Relaxed structures: amorphous SiO2/HfO2 with an oxide layer of 75% Sr and 25% Gd

Each slab has the added oxide between SiO2 below and HfO2 above. Learned potentials melted, quenched and relaxed it. DFT then relaxed only its middle, for up to 12 steps.

A slab (Gd2Hf24O105Si24Sr6), relaxed in r2SCAN:
161
Lattice="10.5 0 0 0 10.5 0 0 0 29" pbc="T T F"
O 7.371 4.934 5.244
O 4.651 5.591 5.216
O 6.246 7.569 5.431
O 1.428 1.684 5.491
O 9.384 2.866 5.486
O 2.756 3.813 5.452
Si 6.162 5.963 5.733
O 9.777 0.232 5.756
O 4.251 1.66 5.918
Si 3.29 5.213 6.035
O 2.093 6.323 6.047
Si 10.389 1.69 6.06
Si 2.782 2.344 6.14
O 6.855 2.518 6.096
Si 8.045 3.649 6.072
O 6.211 10.37 6.057
O 8.3 8.687 6.204
O 0.492 8.458 6.394
Si 6.706 8.83 6.377
Si 5.757 1.38 6.531
Si 9.676 9.382 6.639
Si 1.117 7.121 7.086
O 6.214 5.723 7.339
O 8.59 4.231 7.512
O 3.717 4.89 7.565
O 10.267 6.33 7.572
O 10.495 1.789 7.691
O 2.528 2.356 7.759
O 6.161 8.542 7.874
O 5.701 1.542 8.144
O 9.468 9.701 8.21
Si 9.78 4.975 8.338
O 0.676 4.146 8.376
Si 5.046 5.304 8.37
O 2.06 7.514 8.357
Si 1.121 2.605 8.533
O 5.514 4.025 9.239
Si 5.265 8.246 9.22
O 4.948 6.617 9.33
O 3.817 9.006 9.273
Si 5.477 2.391 9.496
O 9.153 5.391 9.747
Si 2.37 8.379 9.678
Si 10.043 9.48 9.716
O 1.173 9.477 9.788
O 4.067 1.97 10.111
O 1.421 2.281 10.064
O 9.548 7.998 10.227
O 9.493 0.187 10.638
O 6.637 2.277 10.644
O 5.972 8.725 10.579
Si 8.984 6.606 10.782
Si 2.808 2.608 10.926
O 2.41 7.454 11.033
O 3.045 4.149 11.233
O 7.492 6.689 11.455
Sr 5.552 4.757 11.824
O 5.581 0.364 11.998
Si 5.5 9.268 12.067
Si 9.544 0.635 12.209
Si 6.502 1.652 12.184
O 9.593 6.03 12.207
O 2.627 1.758 12.289
O 3.906 9.032 12.393
Si 3.239 7.553 12.494
O 0.01 1.885 12.554
O 7.998 1.089 12.661
Sr 1.31 5.206 12.695
O 4.384 6.487 12.746
Si 8.117 6.417 13.021
O 5.819 2.685 13.175
O 6.409 8.707 13.243
O 9.942 9.923 13.157
Si 1.428 1.952 13.408
O 2.178 7.309 13.704
O 7.149 5.434 13.78
O 8.663 7.549 14.005
O 1.514 3.389 14.103
Gd 8.094 9.63 14.431
O 1.855 0.947 14.56
Sr 1.313 9.303 14.822
Sr 3.862 2.524 14.98
Sr 5.416 6.937 15.052
O 0.41 5.734 15.183
O 3.528 4.918 15.698
Hf 2.152 6.32 15.93
O 6.867 8.73 15.99
O 9.759 9.1 15.984
Gd 9.277 6.924 16.05
O 3.337 8.048 16.227
Sr 0.123 3.502 16.625
O 2.311 2.458 17.258
O 0.811 7.429 17.267
O 8.349 2.737 17.436
O 5.144 0.094 17.534
O 5.263 2.826 17.504
O 8.466 5.404 17.511
O 1.867 5.192 17.628
O 8.685 0.107 17.73
O 5.252 5.352 17.689
O 1.714 10.132 17.703
Hf 6.954 9.461 17.812
Hf 3.518 3.953 17.924
Hf 3.618 9.222 17.905
Hf 6.934 3.98 18.035
Hf 10.299 9.232 18.053
O 8.426 8.047 18.158
O 5.517 8.206 18.447
O 0.091 2.419 18.889
Hf 1.779 1.356 19.012
Hf 8.777 1.559 19.108
O 3.177 7.659 19.082
Hf 5.204 1.42 19.172
Hf 1.488 6.513 19.171
Hf 8.833 6.429 19.267
Hf 4.987 6.515 19.255
O 3.488 2.551 19.443
O 6.916 2.668 19.534
O 10.467 7.804 19.549
O 10.428 0.048 19.642
O 6.853 0.065 19.624
O 3.412 5.21 19.648
O 6.937 5.496 19.646
O 3.516 10.498 19.597
O 10.408 5.244 19.657
O 1.675 1.203 21.301
O 5.17 1.201 21.295
O 8.678 1.204 21.293
O 1.675 6.451 21.297
O 5.173 6.452 21.297
O 8.676 6.455 21.295
O 1.673 3.929 21.491
O 5.17 3.93 21.486
O 8.672 3.932 21.488
O 1.676 9.178 21.489
O 5.172 9.18 21.493
O 8.675 9.184 21.489
Hf 3.422 5.05 21.782
Hf 6.922 5.049 21.78
Hf 10.422 5.049 21.781
Hf 3.423 10.299 21.786
Hf 6.923 10.297 21.78
Hf 10.426 10.3 21.782
Hf 1.673 2.465 22.883
Hf 5.171 2.464 22.876
Hf 8.673 2.463 22.875
Hf 1.673 7.714 22.88
Hf 5.173 7.713 22.881
Hf 8.674 7.716 22.877
O 6.924 1.174 23.246
O 6.925 6.425 23.249
O 10.424 6.426 23.249
O 3.424 1.175 23.255
O 10.423 1.175 23.252
O 3.423 3.616 23.308
O 6.92 3.614 23.302
O 10.421 3.615 23.306
O 3.423 6.424 23.252
O 3.422 8.866 23.313
O 6.923 8.865 23.306
O 10.424 8.867 23.307

A slab (Gd2Hf24O105Si24Sr6), relaxed in r2SCAN:
161
Lattice="10.5 0 0 0 10.5 0 0 0 29" pbc="T T F"
O 0.847 8.879 5.011
O 0.932 1.259 5.226
O 0.265 6.257 5.338
O 2.784 7.264 5.353
Si 1.23 7.497 5.781
O 1.045 3.868 5.931
Si 0.783 10.255 5.862
O 8.918 4.305 6
O 5.348 8.243 5.963
O 4.71 5.647 6.091
Si 10.377 4.962 6.244
Si 4.135 7.156 6.21
Si 1.398 2.364 6.355
O 9.794 10.191 6.458
O 8.168 1.87 6.581
O 4.761 0.127 6.747
O 2.973 2.084 6.657
O 6.418 3.913 6.778
O 2.071 10.156 6.88
Si 7.937 3.423 6.955
Si 5.804 9.42 7.031
O 7.31 9.97 6.963
Si 8.584 0.428 7.205
Si 3.33 0.616 7.286
Si 5.347 4.935 7.406
O 1.03 7.616 7.41
O 0.608 2.029 7.736
O 10.328 5.417 7.807
O 3.703 7.353 7.769
O 4.253 4.157 8.316
O 5.888 6.121 8.428
O 8.192 3.64 8.528
O 5.713 8.797 8.535
Si 0.256 6.779 8.575
O 9.165 0.664 8.727
Si 4.938 7.411 8.825
O 3.46 0.611 8.894
Si 10.465 1.548 9.123
O 9.452 7.42 9.253
O 2.194 3.341 9.682
Si 3.71 3.708 9.768
O 1.345 6.611 9.775
O 0.881 0.527 9.922
O 9.979 2.733 10.12
Si 8.542 3.589 10.105
Si 4.159 0.893 10.345
O 4.577 2.48 10.425
O 4.404 7.337 10.359
O 9.16 5.082 10.522
Si 8.927 6.702 10.655
O 5.325 0.027 10.895
O 3.939 4.82 11.025
O 7.475 7.111 10.969
O 1.717 8.948 11.133
O 7.601 3.044 11.219
Sr 0.943 4.43 11.195
Si 1.255 7.436 11.204
Si 1.518 0.045 11.293
O 2.935 0.795 11.507
Si 3.957 6.354 11.573
O 10.227 7.126 11.698
Sr 7.011 9.235 11.734
O 2.385 6.624 12.052
O 0.572 0.305 12.546
O 4.806 6.593 12.903
O 1.535 3.291 13.094
O 8.433 0.108 13.184
Sr 3.918 2.765 13.202
Sr 7.687 2.605 13.531
Si 9.941 0.191 13.694
O 7.047 7.668 13.682
O 6.43 4.761 13.824
Si 6.144 6.371 13.863
O 10.08 1.744 14.362
Si 0.977 2.612 14.414
O 10.307 9.556 14.76
O 2.204 1.719 14.984
O 3.682 4.424 15.101
O 5.664 2.385 15.322
O 0.465 3.785 15.444
O 5.732 6.434 15.484
Sr 7.907 9.101 15.464
O 1.88 6.968 15.589
O 7.849 1.217 15.844
Hf 5.583 4.403 15.895
Hf 2.002 5.061 15.855
Sr 4.192 8.262 15.932
O 5.675 10.202 15.876
O 9.474 6.93 16.065
Si 6.254 1.148 16.292
Hf 0.528 8.359 16.332
O 7.658 4.252 16.383
O 2.223 9.549 16.376
Hf 2.397 0.909 16.83
Gd 9.223 2.6 16.867
Hf 8.485 5.829 17.27
O 4.057 1.69 17.389
O 9.536 9.261 17.438
O 0.691 1.701 17.462
O 2.128 4.805 17.724
O 5.136 4.821 17.731
O 6.436 1.342 17.947
O 9.86 4.72 18.04
O 0.973 7.935 18.258
O 4.569 8.349 18.347
O 7.797 7.281 18.534
O 9.013 1.65 18.886
O 2.421 0.425 19.043
Hf 9.599 8.411 19.239
Hf 0.502 1.305 19.402
Hf 4.178 1.583 19.371
Hf 0.976 4.986 19.371
Hf 6.181 8.265 19.442
Hf 4.214 4.87 19.479
O 3.097 3.223 19.611
Gd 2.663 8.376 19.564
O 7.839 9.647 19.643
Hf 7.3 1.05 19.694
O 2.704 6.161 19.766
O 5.431 10.299 20.039
O 5.674 2.845 20.053
O 0.441 3.154 20.084
O 5.505 6.502 20.1
O 10.46 6.593 20.065
O 0.148 9.935 20.084
O 4.04 1.302 21.67
O 9.287 1.3 21.666
O 4.035 4.794 21.672
O 9.284 4.794 21.674
O 4.038 8.293 21.673
O 9.286 8.291 21.672
O 1.312 1.296 21.866
O 6.563 1.295 21.862
O 1.31 4.795 21.875
O 6.561 4.794 21.869
O 1.312 8.293 21.869
O 6.562 8.294 21.866
Hf 0.197 3.045 22.159
Hf 5.446 3.044 22.154
Hf 0.197 6.544 22.162
Hf 5.447 6.543 22.156
Hf 0.2 10.045 22.153
Hf 5.45 10.045 22.155
Hf 2.784 1.296 23.254
Hf 8.034 1.296 23.25
Hf 2.783 4.793 23.259
Hf 8.032 4.793 23.257
Hf 2.783 8.293 23.257
Hf 8.032 8.293 23.255
O 4.075 3.044 23.628
O 9.326 3.044 23.63
O 4.074 6.544 23.627
O 9.324 6.545 23.632
O 4.077 10.047 23.625
O 9.326 10.047 23.62
O 1.635 3.043 23.686
O 6.885 3.043 23.68
O 1.634 6.547 23.689
O 6.884 6.545 23.682
O 1.637 10.046 23.68
O 6.887 10.047 23.68
